Relaxed structures from a DFT study of N on As's site at the intrinsic stacking fault on (111) in InAs (F-43m)

They can include metastable forms, forms that only their symmetry keeps from distorting, and reference structures, such as a clean host or a free molecule. Many lattices were held, and may come from another functional. Learned potentials proposed many of the starting structures, and made any amorphous part.

A periodic cell with the fault and a point defect at one site (95 As, 96 In and 1 N atoms), relaxed in r2SCAN:
192
Lattice="13.0058 -7.5089 0 0 15.0178 0 0 0 28.3332" pbc="T T T"
In 6.515 -3.762 0.001
In 10.84 -3.755 -0.002
In 4.337 -0.002 -0.002
In 6.493 3.747 0.001
In 2.168 3.754 -0.002
In 10.839 3.754 -0.002
In 0.001 7.521 0.001
In 8.672 7.507 -0.002
In 2.169 11.263 -0.002
As 8.672 -0.001 2.641
As 4.336 7.508 2.641
As 6.522 -3.765 2.662
As 10.842 -3.755 2.659
As 0.001 -0.001 2.656
As 4.335 -0.004 2.659
As 6.486 3.743 2.661
As 2.165 3.753 2.659
As 10.838 3.756 2.659
As 0.001 7.529 2.662
As 8.673 7.505 2.659
As 2.17 11.265 2.659
In 6.509 -1.257 3.533
In 10.841 -1.246 3.532
In 8.666 2.501 3.532
In 2.167 6.263 3.532
In 6.5 6.252 3.532
In 4.343 10.01 3.533
In 8.689 -5.016 3.57
In 2.166 -1.25 3.552
In 0.001 2.499 3.552
In 4.32 2.492 3.57
In 10.843 6.259 3.552
In 0.001 10.031 3.57
As 8.705 -5.026 6.236
As 2.167 -1.251 6.214
As 6.512 -1.259 6.189
As 10.84 -1.241 6.188
As 0 2.502 6.214
As 4.302 2.483 6.236
As 8.661 2.498 6.188
As 2.167 6.268 6.188
As 6.494 6.25 6.188
As 10.839 6.258 6.214
As 4.346 10.008 6.189
As 0.001 10.051 6.236
In 4.344 -2.508 7.074
In 8.683 -2.505 7.08
In 6.496 1.243 7.08
In 10.836 1.263 7.08
In 0.001 5.016 7.073
In 4.325 5.003 7.08
In 8.663 5.001 7.073
In 2.172 8.771 7.08
In 6.512 8.752 7.08
In 10.877 -6.28 7.156
In 2.13 1.229 7.156
In 0 12.559 7.156
As 4.343 -2.507 9.723
As 8.683 -2.501 9.735
As 6.498 1.24 9.735
As 10.831 1.262 9.734
As 0 5.015 9.723
As 4.323 5.008 9.735
As 8.663 5.002 9.723
As 6.508 8.749 9.734
As 2.176 8.771 9.735
As 10.899 -6.292 9.835
As 2.107 1.217 9.835
As 0 12.585 9.835
In 6.513 -3.76 10.603
In 10.849 -3.756 10.625
In 4.328 -0.008 10.625
In 8.671 0.001 10.634
In 6.493 3.749 10.603
In 2.157 3.752 10.625
In 10.835 3.765 10.625
In 0.001 7.521 10.603
In 4.336 7.509 10.634
In 8.678 7.501 10.625
In 2.171 11.274 10.625
In 0 0 11.005
As 10.898 -3.85 13.28
As 6.523 -3.766 13.264
N 0 0 13.281
As 4.221 -0.004 13.28
As 8.67 0.001 13.297
As 2.107 3.658 13.28
As 6.483 3.743 13.263
As 10.891 3.855 13.28
As 0 7.532 13.264
As 4.335 7.509 13.297
As 8.785 7.505 13.28
As 2.114 11.363 13.28
In 11.147 -6.436 14.035
In 1.857 1.073 14.035
In 0 12.872 14.035
In 4.348 -2.511 14.139
In -0.001 5.021 14.139
In 8.657 4.998 14.14
In 8.716 -2.549 14.152
In 6.438 1.234 14.153
In 10.854 1.315 14.152
In 4.288 4.959 14.153
In 6.566 8.742 14.152
In 2.151 8.823 14.152
As 10.902 -6.293 16.727
As 2.106 1.216 16.726
As 0 12.588 16.727
As 4.35 -2.512 16.801
As 8.686 -2.512 16.812
As 6.487 1.243 16.813
As 10.839 1.27 16.812
As 0 5.023 16.801
As 4.32 4.996 16.813
As 8.656 4.998 16.802
As 2.167 8.779 16.812
As 6.52 8.752 16.812
In 6.515 -3.761 17.695
In 10.859 -3.788 17.651
In 4.296 -0.001 17.651
In 8.671 0.001 17.684
In 2.147 3.721 17.651
In 6.492 3.748 17.695
In 10.858 3.79 17.651
In 0.001 7.523 17.695
In 4.336 7.509 17.684
In 8.712 7.508 17.651
In 2.149 11.299 17.651
In 0.001 0 17.777
As 6.504 -3.756 20.35
As 10.841 -3.769 20.319
As 4.321 0.004 20.319
As 8.67 0 20.342
As 2.164 3.74 20.319
As 6.502 3.753 20.35
As 10.848 3.764 20.319
As 0 7.51 20.35
As 4.335 7.509 20.342
As 8.684 7.513 20.319
As 2.157 11.273 20.319
As 0 0 20.412
In 8.677 -5.01 21.227
In 2.18 -1.259 21.25
In 10.838 -1.264 21.218
In 6.493 -1.245 21.218
In 0 2.517 21.25
In 4.33 2.499 21.227
In 8.682 2.508 21.218
In 2.168 6.245 21.218
In 6.513 6.264 21.218
In 10.826 6.25 21.25
In 0 10.018 21.227
In 4.324 10.017 21.218
As 8.672 -5.008 23.886
As 2.174 -1.256 23.906
As 6.5 -1.251 23.881
As 10.839 -1.256 23.881
As 0 2.51 23.906
As 4.333 2.501 23.886
As 8.673 2.504 23.882
As 2.167 6.254 23.881
As 6.506 6.258 23.882
As 10.832 6.253 23.906
As 0 10.013 23.886
As 4.333 10.013 23.882
In 10.838 -6.257 24.783
In 4.343 -2.508 24.791
In 8.67 -2.503 24.771
In 10.838 1.25 24.771
In 2.169 1.251 24.783
In 6.504 1.251 24.771
In 0.001 5.013 24.791
In 4.336 5.006 24.771
In 8.664 5.001 24.791
In 2.168 8.759 24.771
In 6.502 8.76 24.771
In 0 12.513 24.783
As 10.839 -6.258 27.442
As 8.674 -2.505 27.432
As 6.501 1.249 27.432
As 2.169 1.251 27.442
As 10.839 1.253 27.432
As 4.333 5.004 27.432
As 2.169 8.762 27.432
As 6.506 8.758 27.432
As 0.001 12.513 27.442
As 4.344 -2.509 27.45
As 0.001 5.014 27.451
As 8.663 5 27.45
In 0.001 -0.001 28.33
In 8.672 -0.001 28.317
In 4.336 7.508 28.317

A periodic cell with the fault and a point defect at one site (95 As, 96 In and 1 N atoms), relaxed in r2SCAN:
192
Lattice="13.0058 -7.5089 0 0 15.0178 0 0 0 28.3332" pbc="T T T"
As 6.507 -3.755 2.649
As 10.836 -3.753 2.635
As 0 0 2.644
As 4.335 0 2.645
As 8.673 -0.002 2.649
As 2.168 3.755 2.644
As 6.505 3.756 2.635
As 10.834 3.754 2.649
As 0.001 7.513 2.649
As 4.334 7.513 2.649
As 8.667 7.507 2.649
As 2.168 11.262 2.634
In 8.676 -5.008 3.538
In 13.003 -5.004 3.529
In 6.503 -1.251 3.533
In 10.844 -1.254 3.538
In 4.339 2.505 3.53
In 8.665 2.501 3.538
In 2.168 6.258 3.533
In 6.498 6.255 3.538
In 10.838 6.258 3.533
In 0.001 10.019 3.538
In 4.335 10.019 3.538
In 2.168 13.763 3.53
As 8.681 -5.011 6.199
As 13.004 -5.004 6.191
As 2.168 -1.253 6.191
As 6.504 -1.251 6.192
As 10.848 -1.256 6.199
As 4.337 2.505 6.191
As 8.661 2.498 6.199
As 2.168 6.259 6.192
As 6.493 6.252 6.199
As 10.838 6.258 6.192
As 0 10.024 6.199
As 4.335 10.024 6.199
In 10.849 -6.264 7.098
In 4.337 -2.49 7.098
In 8.673 -2.503 7.076
In 6.493 1.245 7.098
In 2.168 1.253 7.066
In 10.838 1.253 7.074
In 0.012 5.002 7.098
In 4.324 5.002 7.098
In 8.67 5.006 7.076
In 2.168 8.763 7.076
In 6.503 8.761 7.074
In -0.001 12.528 7.098
As 8.667 -2.499 9.731
As 2.168 1.252 9.729
As 10.839 1.253 9.731
As 8.676 5.01 9.731
As 2.168 8.756 9.731
As 6.504 8.761 9.731
As 10.862 -6.266 9.76
As 4.333 -2.478 9.759
As 6.481 1.243 9.76
As 0.02 4.992 9.759
As 4.316 4.992 9.76
As 0.004 12.541 9.76
In 6.498 -3.752 10.624
In 10.835 -3.751 10.617
In 8.667 0.006 10.624
In 6.508 3.758 10.617
In 10.846 3.757 10.624
In -0.001 7.504 10.624
In 4.339 7.504 10.624
In 8.676 7.515 10.624
In 2.169 11.26 10.617
In 0.036 0.021 10.699
In 4.301 0.021 10.698
In 2.168 3.715 10.698
As 10.83 -3.75 13.275
As 8.665 0.007 13.287
As 13.002 -0.009 13.286
As 6.511 3.759 13.275
As 10.848 3.756 13.286
As 4.338 7.5 13.287
As 8.677 7.516 13.286
As 2.167 11.254 13.275
As 6.494 11.264 13.286
As 0.058 0.033 13.385
As 4.278 0.032 13.385
As 2.167 3.688 13.385
In 10.843 -6.248 14.176
In 8.663 -2.5 14.164
In 12.999 -2.513 14.176
In 6.498 1.261 14.176
In 10.838 1.251 14.177
In 4.341 4.996 14.176
In 8.677 5.01 14.163
In 2.167 8.752 14.164
In 6.502 8.76 14.177
In 0.011 12.514 14.176
In 4.324 12.513 14.176
In 2.168 1.251 14.542
As 10.95 -6.252 16.831
As 8.652 -2.493 16.825
As 4.275 -2.411 16.831
N 2.169 1.249 16.819
As 6.392 1.258 16.831
As 10.838 1.251 16.839
As 0.051 4.906 16.831
As 4.285 4.905 16.831
As 8.69 5.017 16.825
As 2.168 8.738 16.825
As 6.503 8.759 16.839
As 0.062 12.608 16.831
In 0.31 0.178 17.568
In 4.028 0.177 17.569
In 2.169 3.397 17.568
In 6.454 -3.714 17.697
In 10.828 -3.748 17.697
In 8.611 0.022 17.697
In 6.515 3.761 17.698
In 10.889 3.796 17.697
In 0.011 7.445 17.697
In 4.325 7.444 17.697
In 8.732 7.531 17.697
In 2.168 11.25 17.698
As 0.057 0.032 20.25
As 4.278 0.032 20.25
As 2.167 3.687 20.249
As 8.659 0.011 20.349
As 13.001 -0.016 20.349
As 10.854 3.757 20.349
As 4.34 7.492 20.349
As 8.681 7.52 20.349
As 6.487 11.266 20.349
As 10.842 -3.758 20.355
As 6.499 3.752 20.355
As 2.167 11.267 20.355
In 8.668 -4.992 21.233
In 10.825 -1.257 21.233
In 2.168 -1.236 21.233
In 6.457 -1.226 21.165
In 0.014 2.494 21.233
In 4.322 2.495 21.233
In 8.673 2.516 21.233
In 2.168 6.203 21.165
In 6.516 6.252 21.233
In 10.884 6.284 21.165
In 0.011 10.002 21.233
In 4.324 10.002 21.234
As 6.481 -1.24 23.84
As 2.167 6.232 23.839
As 10.859 6.269 23.839
As 8.665 -5.002 23.89
As 2.167 -1.251 23.888
As 10.831 -1.25 23.89
As 0.001 2.502 23.888
As 4.334 2.502 23.887
As 8.675 2.507 23.89
As 6.509 6.259 23.89
As 0.001 10.005 23.89
As 4.333 10.005 23.89
In 4.337 -2.504 24.767
In 8.649 -2.491 24.755
In 2.168 1.251 24.778
In 6.504 1.25 24.767
In 10.838 1.251 24.779
In 0 5.007 24.767
In 4.335 5.007 24.767
In 8.692 5.018 24.755
In 13.004 5.005 24.767
In 2.167 8.735 24.755
In 6.503 8.76 24.779
In 10.837 8.759 24.767
As 4.337 -2.503 27.427
As 8.661 -2.498 27.418
As 6.504 1.25 27.427
As 2.167 1.251 27.435
As 10.838 1.251 27.436
As 0 5.007 27.427
As 4.334 5.008 27.427
As 8.679 5.011 27.418
As 13.004 5.005 27.427
As 2.167 8.75 27.418
As 6.503 8.76 27.437
As 10.837 8.759 27.427
In 6.503 -3.754 28.322
In 10.833 -3.751 28.305
In -0.001 -0.001 28.319
In 4.336 0 28.319
In 8.67 0 28.322
In 2.168 3.756 28.319
In 6.508 3.758 28.305
In 10.838 3.755 28.322
In 0 7.509 28.322
In 4.335 7.509 28.322
In 8.671 7.509 28.322
In 2.168 11.257 28.305

A periodic cell with the fault and a point defect at one site (95 As, 96 In and 1 N atoms), relaxed in r2SCAN:
192
Lattice="13.0058 -7.5089 0 0 15.0178 0 0 0 28.3332" pbc="T T T"
In 10.857 -3.763 0.031
In 0.006 0.002 0.009
In 4.335 0.002 0.009
In 6.489 3.746 0.031
In 2.17 3.752 0.009
In 2.17 11.283 0.031
As 6.512 -3.756 2.653
As 10.871 -3.773 2.697
As 0.002 0 2.669
As 4.336 0 2.669
As 8.677 -0.006 2.653
As 6.472 3.736 2.697
As 2.169 3.754 2.669
As 10.831 3.753 2.653
As 0.004 7.517 2.653
As 4.334 7.517 2.653
As 8.666 7.503 2.653
As 2.169 11.301 2.697
In 6.509 -1.254 3.542
In 10.848 -1.253 3.542
In 8.666 2.497 3.542
In 13.005 2.512 3.542
In 2.169 6.263 3.542
In 6.495 6.256 3.542
In 10.835 6.255 3.542
In 4.34 10.021 3.542
In 8.678 10.006 3.542
In 2.169 -1.206 3.609
In 0.04 2.481 3.609
In 4.298 2.481 3.609
As 6.492 -1.246 6.193
As 10.841 -1.25 6.197
As 8.67 2.499 6.198
As 13.003 2.506 6.198
As 2.167 6.245 6.193
As 6.499 6.259 6.198
As 10.848 6.264 6.193
As 4.338 10.014 6.198
As 8.671 10.009 6.197
As 2.167 -1.175 6.288
As 0.066 2.465 6.288
As 4.27 2.465 6.287
In 10.847 -6.246 7.08
In 8.662 -2.498 7.06
In 13 -2.516 7.08
In 6.494 1.263 7.08
In 10.839 1.252 7.092
In 4.341 4.993 7.08
In 8.679 5.011 7.06
In 2.168 8.751 7.06
In 6.503 8.761 7.092
In 0.014 12.517 7.08
In 4.321 12.517 7.08
In 2.168 1.252 7.461
As 10.95 -6.263 9.728
As 8.655 -2.495 9.713
As 4.282 -2.403 9.728
As 6.389 1.247 9.728
N 2.167 1.252 9.732
As 10.837 1.252 9.746
As 0.059 4.911 9.728
As 4.274 4.911 9.728
As 8.683 5.014 9.713
As 2.166 8.744 9.713
As 6.502 8.76 9.746
As 0.05 12.615 9.728
In 0.309 0.179 10.492
In 4.025 0.179 10.492
In 2.167 3.398 10.491
In 10.833 -3.752 10.582
In 6.46 -3.709 10.603
In 8.609 0.014 10.603
In 6.506 3.757 10.583
In 10.879 3.801 10.603
In 4.316 7.45 10.602
In 0.017 7.451 10.603
In 8.73 7.522 10.603
In 2.167 11.259 10.582
As 10.825 -3.748 13.247
As 0.061 0.036 13.18
As 4.27 0.036 13.18
As 2.166 3.681 13.18
As 6.512 3.761 13.247
As 2.166 11.25 13.247
As 6.488 -3.746 13.262
As 8.654 0.007 13.262
As 10.85 3.763 13.262
As -0.001 7.492 13.262
As 4.332 7.493 13.262
As 8.683 7.516 13.262
In 10.875 -6.259 14.105
In 4.314 -2.47 14.105
In 8.66 -2.499 14.148
In 6.462 1.25 14.105
In 10.836 1.251 14.14
In 0.018 4.973 14.105
In 4.313 4.973 14.105
In 8.676 5.01 14.149
In 2.165 8.751 14.148
In 6.501 8.76 14.14
In 0.016 12.548 14.105
In 2.166 1.251 14.236
As 10.85 -6.264 16.781
As 4.334 -2.489 16.781
As 8.674 -2.505 16.811
As 6.489 1.245 16.78
As 10.837 1.252 16.806
As 0.011 4.998 16.781
As 4.322 4.998 16.78
As 8.665 5.003 16.811
As 2.167 8.765 16.811
As 6.502 8.76 16.806
As 0 12.529 16.781
As 2.167 1.251 16.878
In 10.85 -3.762 17.677
In 6.496 -3.749 17.682
In 4.346 -0.006 17.718
In 8.662 0.003 17.682
In 6.49 3.747 17.677
In 2.167 3.768 17.718
In 10.844 3.76 17.683
In 0.001 7.501 17.682
In 4.333 7.5 17.682
In 8.678 7.512 17.683
In 12.994 7.503 17.718
In 2.167 11.278 17.677
As 6.502 -3.752 20.344
As 10.841 -3.756 20.338
As 8.668 0 20.344
As 6.5 3.753 20.338
As 10.84 3.757 20.344
As 0.001 7.507 20.344
As 4.334 7.507 20.344
As 8.673 7.509 20.344
As 2.168 11.266 20.338
As 4.342 -0.004 20.372
As 2.168 3.762 20.372
As 13 7.505 20.372
In 8.672 -5.005 21.23
In 13.003 -5.004 21.246
In 10.838 -1.252 21.23
In 4.339 2.505 21.246
In 8.67 2.504 21.23
In 6.504 6.256 21.231
In 0.001 10.012 21.23
In 4.335 10.012 21.23
In 2.168 13.763 21.246
In 6.511 -1.256 21.253
In 2.168 6.267 21.253
In 10.831 6.253 21.253
As 8.675 -5.007 23.892
As 2.169 -1.253 23.904
As 6.512 -1.256 23.913
As 10.842 -1.253 23.892
As 0 2.504 23.904
As 4.339 2.504 23.904
As 8.669 2.502 23.892
As 2.169 6.267 23.913
As 6.502 6.256 23.892
As 10.832 6.253 23.913
As 0.002 10.015 23.892
As 4.336 10.015 23.892
In 10.839 -6.257 24.793
In 4.338 -2.503 24.793
In 8.684 -2.509 24.797
In 2.169 1.252 24.788
In 6.506 1.251 24.793
In 10.84 1.252 24.778
In 0.002 5.008 24.793
In 4.337 5.008 24.793
In 8.661 5 24.797
In 2.169 8.774 24.797
In 6.505 8.761 24.778
In 0.001 12.514 24.793
As 2.17 1.252 27.447
As 10.84 1.252 27.436
As 6.505 8.761 27.436
As 10.841 -6.259 27.453
As 4.339 -2.501 27.453
As 8.689 -2.512 27.457
As 6.505 1.25 27.454
As 0.004 5.007 27.453
As 4.335 5.007 27.453
As 8.656 4.997 27.457
As 2.17 8.78 27.457
As 0.001 12.517 27.453
In 6.511 -3.755 28.33
In 8.677 -0.004 28.33
In 10.835 3.754 28.33
In 0.004 7.515 28.33
In 4.336 7.515 28.33
In 8.669 7.505 28.33

A periodic cell with the fault and a point defect at one site (95 As, 96 In and 1 N atoms), relaxed in r2SCAN:
192
Lattice="13.0058 -7.5089 0 0 15.0178 0 0 0 28.3332" pbc="T T T"
In 10.831 -3.766 0.002
In 4.329 0.014 0.003
In 8.672 0.001 0.01
In 2.176 3.743 0.002
In 10.853 3.756 0.002
In 4.336 7.51 0.01
In 8.679 7.522 0.002
In 2.153 11.264 0.003
In 0.001 0.001 0.374
As 6.49 -3.746 2.644
N 0 0 2.646
As 6.517 3.763 2.644
As 0 7.493 2.644
As 10.896 -3.848 2.651
As 4.225 -0.002 2.651
As 8.671 0.001 2.664
As 2.11 3.66 2.651
As 10.891 3.852 2.651
As 4.336 7.509 2.664
As 8.781 7.507 2.651
As 2.116 11.361 2.651
In 1.86 -1.073 3.399
In 0 2.147 3.399
In 11.147 6.436 3.399
In 8.668 -5.004 3.51
In 10.852 -1.31 3.52
In 6.445 -1.233 3.52
In 4.339 2.505 3.511
In 8.716 2.546 3.521
In 2.155 6.198 3.52
In 6.562 6.276 3.521
In 0.001 10.009 3.51
In 4.291 10.054 3.52
As 2.111 -1.219 6.078
As 0 2.438 6.078
As 10.894 6.29 6.078
As 8.676 -5.009 6.171
As 10.834 -1.265 6.172
As 6.493 -1.241 6.173
As 4.33 2.501 6.171
As 8.685 2.507 6.173
As 2.171 6.244 6.172
As 6.513 6.268 6.173
As 0 10.018 6.17
As 4.321 10.016 6.172
In 4.292 -2.477 6.992
In 0 4.955 6.992
In 8.715 5.032 6.992
In 10.85 -6.264 7.057
In 8.66 -2.509 7.055
In 2.157 1.245 7.057
In 10.85 1.245 7.055
In 6.503 1.265 7.055
In 4.347 5 7.055
In 2.157 8.754 7.055
In 6.503 8.774 7.055
In 0 12.529 7.057
As 10.84 -6.258 9.71
As 4.314 -2.49 9.665
As 8.665 -2.502 9.71
As 10.84 1.247 9.71
As 2.166 1.251 9.71
As 6.506 1.256 9.71
As 0 4.983 9.664
As 4.341 5.007 9.71
As 8.691 5.018 9.665
As 2.165 8.756 9.71
As 6.5 8.765 9.71
As 0 12.517 9.71
In 10.839 -3.753 10.595
In 6.483 -3.742 10.582
In 0 0.001 10.605
In 4.336 0 10.595
In 8.671 0.001 10.601
In 2.167 3.756 10.595
In 6.523 3.767 10.581
In 10.837 3.755 10.595
In 0 7.487 10.582
In 4.336 7.51 10.601
In 8.671 7.509 10.595
In 2.169 11.264 10.595
As 10.839 -3.752 13.262
As 6.494 -3.749 13.252
As 0 0.001 13.269
As 4.335 -0.002 13.262
As 8.67 0.001 13.266
As 2.165 3.757 13.262
As 6.51 3.76 13.252
As 10.835 3.756 13.262
As -0.001 7.5 13.252
As 4.335 7.51 13.266
As 8.669 7.507 13.262
As 2.169 11.264 13.262
In 10.835 -6.256 14.155
In 4.333 -2.502 14.167
In 8.666 -2.505 14.15
In 10.842 1.25 14.151
In 2.169 1.253 14.155
In 6.502 1.257 14.151
In -0.001 5.005 14.167
In 4.338 5.003 14.15
In 8.67 5.007 14.167
In 2.162 8.759 14.15
In 6.503 8.766 14.151
In -0.001 12.513 14.155
As 10.838 -6.256 16.822
As 4.339 -2.504 16.833
As 8.671 -2.504 16.818
As 2.168 1.253 16.822
As 6.5 1.254 16.818
As 10.84 1.255 16.818
As 0 5.011 16.833
As 4.335 5.005 16.818
As 8.667 5.005 16.833
As 2.166 8.764 16.818
As 6.505 8.763 16.818
As 0 12.516 16.822
In 6.51 -3.757 17.719
In 10.838 -3.754 17.715
In 0 0.002 17.709
In 4.335 0.003 17.715
In 8.671 0.001 17.701
In 2.169 3.755 17.715
In 6.496 3.752 17.719
In 10.84 3.756 17.715
In 0 7.519 17.719
In 4.336 7.51 17.701
In 8.671 7.512 17.715
In 2.166 11.265 17.715
As 6.517 -3.762 20.379
As 10.84 -3.754 20.374
As -0.001 0.001 20.368
As 4.333 -0.001 20.374
As 8.67 0.001 20.359
As 6.488 3.747 20.379
As 2.166 3.755 20.374
As 10.837 3.757 20.374
As 0 7.526 20.379
As 4.335 7.51 20.359
As 8.671 7.508 20.374
As 2.168 11.266 20.374
In 8.685 -5.013 21.284
In 6.506 -1.253 21.253
In 2.164 -1.249 21.264
In 10.839 -1.246 21.253
In 0 2.501 21.264
In 4.321 2.495 21.284
In 8.666 2.503 21.253
In 2.167 6.263 21.253
In 6.499 6.256 21.253
In 10.841 6.26 21.264
In 0 10.03 21.284
In 4.34 10.012 21.253
As 8.702 -5.023 23.95
As 2.168 -1.251 23.925
As 6.508 -1.256 23.909
As 10.84 -1.244 23.909
As 0 2.504 23.925
As 4.304 2.486 23.95
As 8.664 2.502 23.909
As 2.166 6.265 23.909
As 6.498 6.254 23.909
As 10.838 6.258 23.925
As 4.342 10.012 23.909
As 0 10.049 23.95
In 4.34 -2.504 24.8
In 8.678 -2.504 24.797
In 6.497 1.248 24.798
In 10.837 1.26 24.797
In 0 5.012 24.8
In 4.328 5.004 24.798
In 8.666 5.004 24.8
In 2.169 8.769 24.797
In 6.509 8.757 24.797
In 10.876 -6.278 24.862
In 2.13 1.231 24.862
In 0 12.56 24.862
As 10.903 -6.294 27.54
As 4.326 -2.496 27.452
As 8.672 -2.501 27.453
As 2.104 1.215 27.54
As 6.503 1.251 27.453
As 10.838 1.253 27.453
As 0 4.995 27.452
As 4.334 5.008 27.453
As 8.68 5.012 27.452
As 2.169 8.762 27.453
As 6.504 8.76 27.453
As 0 12.589 27.54
In 6.495 -3.748 28.322
In 6.511 3.76 28.322
In 0.001 7.5 28.322

A periodic cell with the fault and a point defect at one site (95 As, 96 In and 1 N atoms), relaxed in r2SCAN:
192
Lattice="13.0058 -7.5089 0 0 15.0178 0 0 0 28.3332" pbc="T T T"
As 0.056 0.032 2.54
As 4.279 0.032 2.54
As 2.168 3.689 2.54
As 10.843 -3.757 2.632
As 8.66 0.01 2.633
As 13.002 -0.014 2.633
As 6.498 3.752 2.632
As 10.852 3.758 2.633
As 4.339 7.495 2.633
As 8.681 7.52 2.633
As 2.168 11.269 2.632
As 6.489 11.267 2.633
In 8.67 -4.992 3.516
In 10.827 -1.257 3.515
In 2.168 -1.238 3.518
In 6.459 -1.226 3.452
In 0.012 2.496 3.518
In 4.324 2.497 3.518
In 8.672 2.516 3.516
In 2.168 6.207 3.452
In 6.515 6.252 3.516
In 10.882 6.283 3.452
In 0.012 10.005 3.516
In 4.325 10.005 3.515
As 6.483 -1.239 6.126
As 2.168 6.234 6.126
As 10.859 6.27 6.126
As 8.666 -5.001 6.173
As 2.168 -1.25 6.173
As 10.832 -1.25 6.173
As 0.001 2.503 6.173
As 4.335 2.503 6.173
As 8.675 2.508 6.173
As 6.509 6.26 6.173
As 0.001 10.006 6.173
As 4.334 10.007 6.172
In 8.651 -2.491 7.039
In 8.691 5.018 7.039
In 2.168 8.738 7.038
In 10.837 -6.258 7.052
In 4.337 -2.503 7.052
In 2.168 1.252 7.061
In 6.505 1.251 7.052
In 10.838 1.252 7.063
In 0.001 5.008 7.052
In 4.335 5.008 7.052
In 6.503 8.761 7.062
In -0.001 12.515 7.051
As 4.338 -2.502 9.71
As 8.663 -2.498 9.701
As 2.168 1.252 9.717
As 6.504 1.251 9.711
As 10.838 1.252 9.721
As 0.001 5.009 9.71
As 4.335 5.009 9.71
As 8.678 5.011 9.701
As 13.004 5.007 9.71
As 2.168 8.752 9.701
As 6.503 8.761 9.721
As 10.837 8.759 9.71
In 6.504 -3.752 10.61
In 10.834 -3.751 10.594
In -0.001 0 10.606
In 4.337 0.001 10.607
In 8.67 -0.001 10.611
In 2.168 3.757 10.607
In 6.507 3.758 10.595
In 10.838 3.757 10.61
In 0.002 7.51 10.61
In 4.334 7.51 10.611
In 8.672 7.508 10.61
In 2.168 11.259 10.593
As 13.004 -7.509 13.272
As 6.505 -3.751 13.277
As 10.838 -3.754 13.264
As 4.335 0 13.273
As 8.668 -0.003 13.277
As 2.167 3.756 13.273
As 6.502 3.755 13.264
As 10.835 3.758 13.277
As 0.003 7.51 13.277
As 4.331 7.51 13.277
As 8.672 7.506 13.277
As 2.167 11.265 13.263
In 10.838 -6.255 14.167
In 8.676 -2.507 14.174
In 13.004 -2.504 14.167
In 2.166 1.252 14.163
In 6.501 1.254 14.167
In 10.837 1.252 14.162
In 4.336 5.004 14.167
In 8.663 5.003 14.174
In 2.167 8.769 14.174
In 6.502 8.761 14.162
In 0.001 12.515 14.167
In 4.332 12.515 14.167
As 10.84 -6.258 16.834
As 4.336 -2.5 16.834
As 8.685 -2.51 16.842
As 2.168 1.252 16.829
As 6.502 1.25 16.835
As 10.839 1.253 16.827
As 0.002 5.006 16.834
As 4.333 5.006 16.835
As 8.656 4.998 16.842
As 2.168 8.778 16.842
As 6.503 8.762 16.827
As 0 12.518 16.834
In 6.508 -3.753 17.715
In 10.854 -3.762 17.744
In 0.003 0.003 17.724
In 4.332 0.002 17.724
In 8.674 -0.002 17.715
In 6.488 3.746 17.745
In 2.168 3.752 17.724
In 10.835 3.755 17.715
In 0.002 7.514 17.715
In 4.335 7.513 17.715
In 8.669 7.507 17.715
In 2.168 11.282 17.744
As 6.509 -3.755 20.371
As 10.87 -3.772 20.41
As 0 0 20.384
As 4.335 0 20.384
As 8.674 -0.005 20.371
As 6.472 3.737 20.41
As 2.168 3.754 20.384
As 10.832 3.754 20.371
As 0.003 7.515 20.371
As 4.333 7.515 20.371
As 8.667 7.504 20.371
As 2.168 11.299 20.41
In 8.677 -5.01 21.258
In 6.507 -1.253 21.262
In 10.845 -1.253 21.258
In 2.168 -1.208 21.321
In 0.038 2.481 21.322
In 4.298 2.482 21.322
In 8.665 2.499 21.258
In 2.168 6.262 21.262
In 6.497 6.255 21.258
In 10.835 6.256 21.262
In 0 10.019 21.258
In 4.337 10.019 21.258
As 8.672 -5.007 23.913
As 10.84 -1.251 23.913
As 6.493 -1.245 23.914
As 8.671 2.502 23.913
As 2.168 6.245 23.914
As 6.502 6.258 23.913
As 10.848 6.263 23.914
As 0 10.013 23.913
As 4.337 10.013 23.913
As 2.168 -1.178 23.999
As 0.064 2.466 24
As 4.272 2.466 24
In 10.846 -6.244 24.797
In 8.663 -2.498 24.783
In 12.999 -2.516 24.797
In 6.496 1.265 24.797
In 10.839 1.252 24.803
In 4.344 4.993 24.797
In 8.679 5.011 24.783
In 2.168 8.751 24.783
In 6.504 8.761 24.803
In 0.016 12.515 24.797
In 4.321 12.515 24.797
In 2.168 1.251 25.167
As 10.949 -6.261 27.445
As 8.657 -2.495 27.438
As 4.283 -2.407 27.445
As 6.392 1.249 27.445
N 2.169 1.251 27.44
As 0.058 4.912 27.445
As 4.278 4.911 27.445
As 8.684 5.014 27.439
As 2.168 8.745 27.438
As 0.053 12.612 27.445
As 10.838 1.252 27.457
As 6.503 8.76 27.457
In 0.309 0.178 28.195
In 4.028 0.177 28.194
In 2.168 3.399 28.195
In 10.836 -3.753 28.305
In 6.459 -3.714 28.314
In 8.612 0.018 28.314
In 6.507 3.756 28.305
In 10.884 3.796 28.314
In 0.014 7.45 28.314
In 4.322 7.449 28.314
In 8.73 7.527 28.314
In 2.168 11.26 28.304
